Relaxed surfaces of LiInSe2 (Pna21)

Miller indices refer to the conventional cell with roughly a = 7.2 Å, b = 8.5 Å, c = 6.9 Å. A slab's termination, or an adsorbate's site, needn't be the most stable one. Unless it was free, the lattice is the bulk crystal's, which may come from another functional.

A (010) slab (8 In, 8 Li and 16 Se atoms), relaxed in r2SCAN:
32
Lattice="6.864 0 0 0 7.2608 0 0 0 29.258" pbc="T T F"
Se 6.058 6.783 6.966
Se 2.578 4.124 7.142
Li 3.664 6.428 7.471
In 0.171 4.694 7.773
Li 6.797 0.614 9.13
Se 2.539 0.579 9.299
In 3.4 3.041 9.332
Se 6.015 3.011 9.419
Se 6.029 6.664 11.346
In 3.423 6.66 11.438
Se 2.515 4.221 11.478
Li 6.8 4.224 11.542
In 6.849 0.524 13.535
Se 2.586 0.552 13.602
Li 3.388 2.97 13.555
Se 5.952 2.965 13.592
Se 2.586 4.182 15.656
In 6.849 4.154 15.723
Li 3.388 6.601 15.703
Se 5.952 6.595 15.666
Li 6.8 0.594 17.716
Se 2.515 0.59 17.78
In 3.423 3.03 17.82
Se 6.029 3.034 17.912
Se 6.015 6.642 19.839
In 3.4 6.671 19.926
Se 2.539 4.209 19.959
Li 6.797 4.244 20.128
In 0.171 1.064 21.485
Li 3.664 2.798 21.787
Se 2.578 0.494 22.116
Se 6.058 3.153 22.292

A (010) slab (8 In, 8 Li and 16 Se atoms), relaxed in r2SCAN:
32
Lattice="6.864 0 0 0 7.2608 0 0 0 29.2285" pbc="T T F"
Se 2.649 0.321 6.944
Se 6.043 3.038 7.155
Li 3.556 2.563 7.498
In 0.397 0.866 7.72
Li 3.355 6.64 9.162
Se 2.592 4.178 9.25
In 6.843 4.242 9.307
Se 5.929 6.673 9.374
Se 2.526 0.595 11.357
In 3.399 3.05 11.439
Li 6.814 0.629 11.488
Se 6.007 3.054 11.469
In 3.374 6.682 13.515
Se 2.509 4.232 13.572
Li 6.808 4.258 13.569
Se 5.98 6.671 13.552
Se 2.548 0.59 15.677
In 6.806 0.579 15.714
Li 3.376 3.003 15.659
Se 5.941 3.029 15.657
Li 3.382 6.631 17.741
Se 2.575 4.206 17.759
In 6.831 4.211 17.789
Se 5.958 6.665 17.872
Se 2.497 0.588 19.855
In 3.411 3.019 19.922
Se 6.024 3.083 19.978
Li 6.787 0.621 20.066
In 3.829 6.395 21.508
Li 0.124 4.698 21.73
Se 2.611 4.223 22.074
Se 6.081 6.94 22.285

A (120) slab (12 In, 12 Li and 24 Se atoms), relaxed in r2SCAN:
48
Lattice="6.864 0 0 0 16.8161 0 0 0 22.9711" pbc="T T F"
Se 2.664 3.992 6.848
Se 2.618 8.303 7.009
Se 2.683 12.491 7.082
Se 2.612 16.689 7.105
Li 0.226 12.448 7.526
Li 0.24 8.266 7.552
In 0.462 4.122 7.843
Li 3.29 6.155 8.084
In 0.302 16.761 8.062
Li 3.336 2.058 8.293
In 3.32 10.279 8.352
Se 5.989 10.382 8.446
In 3.355 14.554 8.42
Se 5.908 6.15 8.475
Se 6.002 14.552 8.475
Se 5.909 2.07 8.604
Se 2.498 6.121 10.669
Se 2.476 1.976 10.781
In 6.844 10.34 10.872
Se 2.571 10.402 10.9
Se 2.457 14.648 10.858
In 6.768 6.179 10.951
Li 6.747 14.522 10.969
Li 6.764 2.056 11.115
Li 3.332 8.202 11.856
In 3.336 4.079 12.02
Li 3.315 12.553 12.002
Se 5.889 12.426 12.113
In 3.412 16.735 12.099
Se 6.003 16.673 12.071
Se 5.908 8.282 12.19
Se 5.93 4.138 12.302
Se 2.477 8.189 14.368
Se 2.476 4.109 14.496
Se 2.57 12.522 14.496
Se 2.557 16.692 14.525
In 6.787 12.52 14.551
In 6.752 16.796 14.619
Li 6.768 8.2 14.678
Li 6.722 4.103 14.888
In 3.734 10.314 14.909
In 3.894 6.136 15.128
Li 3.672 1.993 15.419
Li 3.658 14.627 15.445
Se 6.044 10.385 15.866
Se 6.115 14.584 15.889
Se 6.05 1.956 15.962
Se 6.096 6.266 16.124

A (100) slab (8 In, 8 Li and 16 Se atoms), relaxed in r2SCAN:
32
Lattice="6.864 0 0 0 8.4797 0 0 0 26.4916" pbc="T T F"
Se 6.191 3.251 6.906
Se 6.064 7.417 7.154
Li 3.807 3.231 7.42
In 3.69 7.456 7.919
In 6.754 1.234 8.244
Li 6.741 5.199 8.345
Se 2.571 1.181 8.375
Se 2.517 5.261 8.445
Se 5.956 0.996 10.759
Li 3.386 1.073 10.829
Se 5.975 5.284 10.835
In 3.377 5.223 10.935
In 6.776 3.111 11.996
Se 2.508 7.411 12.027
Li 6.803 7.401 11.989
Se 2.527 3.093 12.09
Se 5.959 7.333 14.401
Li 3.371 3.162 14.502
Se 5.94 3.171 14.465
In 3.344 7.351 14.496
In 6.809 0.983 15.557
Se 2.543 1.044 15.657
Se 2.524 5.236 15.733
Li 6.818 5.312 15.662
Se 5.949 1.021 18.046
Li 3.309 0.959 18.146
Se 6.003 5.421 18.117
In 3.322 5.474 18.247
In 0.258 3.216 18.573
Li 0.375 7.471 19.072
Se 2.632 3.177 19.338
Se 2.759 7.491 19.585

A (011) slab (8 In, 8 Li and 16 Se atoms), relaxed in r2SCAN with the first 12 atoms held:
32
Lattice="7.2608 0 0 0 10.9096 0 0 0 24.4078" pbc="T T F"
Se 4.242 0.879 10.521
Se 6.649 6.334 10.521
In 6.688 0.304 11.184
In 4.203 5.759 11.184
Se 0.585 2.507 11.903
Se 3.045 7.962 11.903
Li 3 1.952 12.505
Li 0.63 7.407 12.505
Se 4.216 4.094 13.187
Se 6.676 9.548 13.187
Li 6.631 3.62 13.855
Li 4.261 9.075 13.855
Se 6.65 3.255 7.635
Se 4.241 8.71 7.635
Li 0.199 1.01 7.671
Li 3.431 6.465 7.671
Li 4.543 2.662 8.767
Li 6.348 8.116 8.767
Se 2.974 4.61 9.186
Se 0.657 10.065 9.186
In 0.45 4.045 9.784
In 3.181 9.499 9.784
Se 2.988 0.28 14.398
Se 0.643 5.734 14.398
In 3.104 5.321 15.254
In 0.526 10.775 15.254
In 4.232 1.929 15.881
In 6.659 7.384 15.881
Se 6.749 2.119 15.965
Se 4.142 7.574 15.965
Se 3.004 3.658 17.202
Se 0.626 9.113 17.202

A (010) slab (12 In, 12 Li and 24 Se atoms), relaxed in r2SCAN with the first 16 atoms held:
48
Lattice="6.864 0 0 0 7.2608 0 0 0 37.7377" pbc="T T F"
Se 2.611 4.216 15.65
In 0.007 4.203 15.684
Li 3.429 6.631 15.702
Se 5.994 6.649 15.714
Se 2.562 0.611 17.784
Li 6.861 0.63 17.796
Se 6.043 3.045 17.848
In 3.439 3.057 17.814
Li 6.861 4.261 19.942
In 3.439 6.688 19.924
Se 6.043 6.676 19.889
Se 2.562 4.242 19.953
Li 3.429 3 22.036
Se 5.994 3.019 22.024
In 0.007 0.573 22.054
Se 2.611 0.585 22.088
Se 6.092 6.825 6.975
Se 2.613 4.164 7.14
Li 3.698 6.468 7.477
In 0.207 4.734 7.771
Li 6.827 0.646 9.146
Se 2.571 0.616 9.304
In 3.432 3.079 9.33
Se 6.047 3.046 9.409
In 3.45 6.7 11.445
Se 6.056 6.703 11.369
Se 2.544 4.259 11.475
Li 6.832 4.263 11.526
In 0.008 0.561 13.562
Se 2.612 0.587 13.61
Li 3.413 3.004 13.551
Se 5.976 3.005 13.564
Se 2.612 4.218 24.127
In 0.008 4.192 24.175
Li 3.413 6.635 24.186
Se 5.976 6.635 24.174
Li 6.832 0.633 26.211
Se 2.544 0.628 26.263
In 3.45 3.069 26.293
Se 6.056 3.072 26.369
Se 6.047 6.677 28.328
Se 2.571 4.247 28.434
In 3.432 6.709 28.408
Li 6.827 4.276 28.592
In 0.207 1.103 29.966
Li 3.698 2.837 30.26
Se 2.613 0.533 30.598
Se 6.092 3.194 30.763

A (010) slab (12 In, 12 Li and 24 Se atoms), relaxed in r2SCAN with the first 16 atoms held:
48
Lattice="6.864 0 0 0 7.2608 0 0 0 37.7081" pbc="T T F"
Se 5.994 3.019 15.65
In 0.007 0.573 15.679
Se 2.611 0.585 15.714
Li 3.429 3 15.661
In 0.007 4.203 17.789
Se 2.611 4.216 17.755
Li 3.429 6.631 17.807
Se 5.994 6.649 17.819
Se 2.562 0.611 19.889
Li 6.861 0.63 19.901
In 3.439 3.057 19.919
Se 6.043 3.045 19.953
Li 6.861 4.261 22.047
In 3.439 6.688 22.029
Se 6.043 6.676 21.995
Se 2.562 4.242 22.058
Se 2.699 0.339 6.953
Se 6.09 3.058 7.154
Li 3.604 2.58 7.506
In 0.44 0.881 7.71
Li 3.397 6.661 9.175
Se 2.641 4.195 9.261
In 0.028 4.257 9.308
Se 5.974 6.687 9.365
Se 2.579 0.609 11.38
In 3.45 3.064 11.448
Li 0.002 0.642 11.474
Se 6.058 3.065 11.468
In 3.43 6.694 13.538
Se 6.038 6.67 13.524
Se 2.563 4.243 13.583
Li 6.863 4.26 13.569
Li 3.43 3.001 24.139
Se 5.995 3.018 24.125
Se 2.606 0.591 24.184
In 6.862 0.567 24.17
Se 2.626 4.196 26.24
Li 3.434 6.619 26.234
In 0.018 4.196 26.26
Se 6.011 6.652 26.328
Se 2.542 0.574 28.343
In 3.46 3.004 28.4
Se 6.073 3.065 28.447
Li 6.829 0.6 28.533
In 3.872 6.38 29.998
Li 0.171 4.681 30.202
Se 2.658 4.203 30.554
Se 6.131 6.922 30.755

A (120) slab (20 In, 20 Li and 40 Se atoms), relaxed in r2SCAN with the first 32 atoms held:
80
Lattice="6.864 0 0 0 16.8161 0 0 0 30.2937" pbc="T T F"
In 3.439 4.097 12.116
Se 6.043 4.07 12.14
Li 3.429 8.248 12.094
Se 5.994 8.258 12.114
Li 3.429 12.465 12.072
Se 5.994 12.487 12.071
In 3.439 16.715 12.108
Se 6.043 16.721 12.072
Se 2.562 8.27 14.519
Li 6.861 8.28 14.538
In 0.007 12.431 14.516
Se 2.611 12.459 14.493
In 0.007 16.63 14.525
Se 2.562 4.041 14.561
Li 6.861 4.063 14.56
Se 2.611 16.623 14.561
Li 3.429 1.919 15.733
Se 5.994 1.941 15.733
Se 6.043 6.175 15.733
In 3.439 6.169 15.769
Se 6.043 10.34 15.801
In 3.439 10.367 15.778
Li 3.429 14.518 15.756
Se 5.994 14.528 15.775
In 0.007 1.885 18.177
Se 2.611 1.913 18.154
In 0.007 6.084 18.186
Se 2.611 6.077 18.222
Se 2.562 10.312 18.222
Li 6.861 10.334 18.222
Se 2.562 14.54 18.18
Li 6.861 14.551 18.2
Se 2.812 3.982 6.895
Se 2.736 8.278 7.017
Se 2.779 12.474 7.1
Se 2.75 16.676 7.109
Li 0.354 8.273 7.54
Li 0.318 12.439 7.523
In 0.575 4.113 7.806
In 0.406 16.731 7.961
Li 3.397 6.156 8.154
Li 3.432 2.041 8.34
Se 6.033 6.14 8.434
In 3.416 10.251 8.378
Se 6.083 10.383 8.433
In 3.452 14.533 8.433
Se 6.013 2.036 8.506
Se 6.107 14.548 8.479
Se 2.573 1.992 10.831
Se 2.641 6.152 10.764
In 0.043 6.188 10.902
In 0.071 10.359 10.862
Se 2.658 10.368 10.906
Se 2.567 14.602 10.887
Li 0.003 2.024 10.982
Li 0 14.563 10.954
Li 3.435 3.958 19.311
Li 3.432 8.236 19.339
Se 5.999 8.197 19.407
In 3.503 12.44 19.431
Se 6.09 12.431 19.388
In 3.475 16.611 19.392
Se 6.005 3.99 19.463
Se 6.073 16.647 19.53
Se 2.581 3.946 21.788
Se 2.675 8.251 21.815
In 0.02 8.266 21.86
Se 2.651 12.416 21.861
In 6.848 12.548 21.916
Se 2.601 16.659 21.86
Li 0 3.941 21.953
Li 6.829 16.642 22.139
In 3.838 6.068 22.332
In 4.007 1.869 22.488
Li 3.75 10.36 22.771
Li 3.786 14.525 22.753
Se 6.182 6.122 23.185
Se 6.211 10.325 23.193
Se 6.168 14.521 23.277
Se 6.244 2 23.399
